Relaxed point defects in LaAsTe (Pnma)

Each is one defect in a periodic cell, named by the atoms that it adds and removes. Nearby atoms may have rearranged, and its site needn't be the most stable one. Unless it was free, the lattice is the bulk crystal's, which may come from another functional.

One interstitial F atom (As16FLa16Te16, charge -1), loosely relaxed in r2SCAN:
49
Lattice="-7.9406 -8.3968 0 7.9406 -8.3968 0 -7.9406 0 10.4063" pbc="T T T"
As -3.275 -11.541 0.394
As -3.257 -7.358 0.382
As 4.723 -7.355 0.367
As -3.214 -3.151 0.358
Te -0.506 -9.464 1.446
Te -0.716 -13.657 1.515
La -6.224 -7.351 1.513
Te -0.722 -5.273 1.527
Te -0.827 -1.064 1.493
La 1.85 -11.566 1.576
La 1.849 -7.354 1.575
La 1.711 -3.164 1.552
F -2.911 -9.485 3.268
La -2.112 -7.394 3.543
La -2.167 -15.724 3.578
Te -4.678 -13.575 3.58
La -2.07 -11.54 3.566
Te 3.291 -9.438 3.598
Te -4.685 -5.308 3.579
La -2.187 -3.16 3.567
Te -5.514 -9.383 3.742
As -7.301 -11.543 4.806
As 0.767 -11.53 4.792
As -7.285 -7.4 4.799
As 0.769 -7.337 4.775
As -8.711 -9.489 5.606
As -0.547 -9.44 5.601
As -0.685 -5.36 5.584
As -8.602 -5.124 5.597
Te -3.338 -11.476 6.706
Te -3.331 -7.393 6.715
Te -11.172 -7.333 6.743
Te -3.233 -3.172 6.748
La -5.76 -13.634 6.768
La -5.766 -5.263 6.767
La -5.694 -1.052 6.798
La -5.833 -9.449 6.896
La -1.783 -9.425 8.694
La -1.787 -5.265 8.714
La -9.731 -5.184 8.688
Te -7.223 -15.74 8.769
Te -7.23 -11.574 8.823
La -9.725 -9.431 8.788
Te -7.251 -7.286 8.814
Te -7.221 -3.107 8.785
As -12.605 -9.438 9.991
As -4.604 -9.433 9.994
As -12.579 -5.259 9.967
As -4.642 -5.208 9.975

One interstitial F atom (As16FLa16Te16, charge +1), loosely relaxed in r2SCAN:
49
Lattice="-7.9406 -8.3968 0 7.9406 -8.3968 0 -7.9406 0 10.4063" pbc="T T T"
As -3.337 -11.555 0.331
As -3.272 -7.367 0.365
As 4.725 -7.36 0.356
As -3.198 -3.159 0.364
Te -0.488 -9.428 1.419
La -6.205 -7.291 1.416
Te -0.712 -13.691 1.508
Te -0.792 -1.045 1.536
La 1.857 -11.556 1.572
La 1.862 -7.338 1.582
Te -0.687 -5.267 1.584
La 1.716 -3.118 1.608
F -3.09 -9.522 3.066
La -2.046 -11.485 3.333
La -2.202 -7.417 3.503
La -2.198 -15.725 3.599
Te -4.627 -13.53 3.588
Te 3.29 -9.433 3.601
Te -4.726 -5.276 3.586
La -2.211 -3.183 3.571
Te -5.473 -9.075 3.834
As -7.284 -11.624 4.835
As 0.68 -11.42 4.8
As 0.746 -7.305 4.755
As -7.331 -7.668 4.946
As -0.948 -13.205 5.631
As -0.62 -9.351 5.56
As -0.689 -5.32 5.584
As -8.744 -9.648 5.674
Te -2.985 -11.64 6.663
Te -3.302 -7.419 6.724
La -5.719 -13.673 6.756
Te -11.117 -7.343 6.767
La -5.798 -5.266 6.753
Te -3.271 -3.21 6.76
La -5.691 -1.039 6.783
La -5.797 -9.507 6.957
Te -7.203 -15.733 8.727
La -1.715 -9.416 8.748
La -1.792 -5.278 8.724
Te -7.19 -11.616 8.837
La -9.718 -9.464 8.796
Te -7.197 -7.316 8.813
Te -7.172 -3.127 8.813
La -9.664 -5.266 8.857
As -4.631 -13.644 9.944
As -4.571 -9.457 9.977
As -12.637 -9.445 9.963
As -4.684 -5.225 9.953

One interstitial F atom (As16FLa16Te16, atomic moments summing to 0.6 μB), loosely relaxed in r2SCAN:
49
Lattice="-7.9406 -8.3968 0 7.9406 -8.3968 0 -7.9406 0 10.4063" pbc="T T T"
As -3.315 -11.549 0.37
As -3.264 -7.356 0.362
As 4.72 -7.351 0.37
As -3.204 -3.148 0.368
Te -0.491 -9.448 1.439
La -6.213 -7.299 1.438
Te -0.708 -13.674 1.516
Te -0.715 -5.266 1.549
Te -0.795 -1.051 1.523
La 1.856 -11.558 1.579
La 1.849 -7.33 1.589
La 1.716 -3.139 1.592
F -3.025 -9.546 3.084
La -2.039 -11.522 3.468
La -2.187 -7.429 3.507
La -2.168 -15.724 3.598
Te -4.64 -13.547 3.589
Te 3.304 -9.422 3.6
Te -4.709 -5.291 3.58
La -2.204 -3.183 3.566
Te -5.451 -9.157 3.799
As -7.295 -11.618 4.826
As 0.733 -11.464 4.8
As 0.736 -7.32 4.76
As -7.287 -7.641 4.876
As -0.611 -9.38 5.575
As -0.709 -5.325 5.582
As -8.656 -4.967 5.585
As -8.728 -9.621 5.65
Te -3.223 -11.531 6.692
Te -3.304 -7.384 6.723
La -5.734 -13.656 6.766
Te -11.141 -7.339 6.751
La -5.784 -5.271 6.752
Te -3.267 -3.188 6.759
La -5.705 -1.04 6.788
La -5.796 -9.496 6.952
Te -7.221 -15.733 8.743
La -1.759 -9.424 8.721
La -1.792 -5.258 8.73
Te -7.212 -11.599 8.838
La -9.721 -9.45 8.794
Te -7.231 -7.299 8.815
La -9.702 -5.207 8.752
Te -7.192 -3.118 8.807
As -4.632 -13.64 9.953
As -12.627 -9.44 9.975
As -4.592 -9.432 10
As -4.668 -5.213 9.965
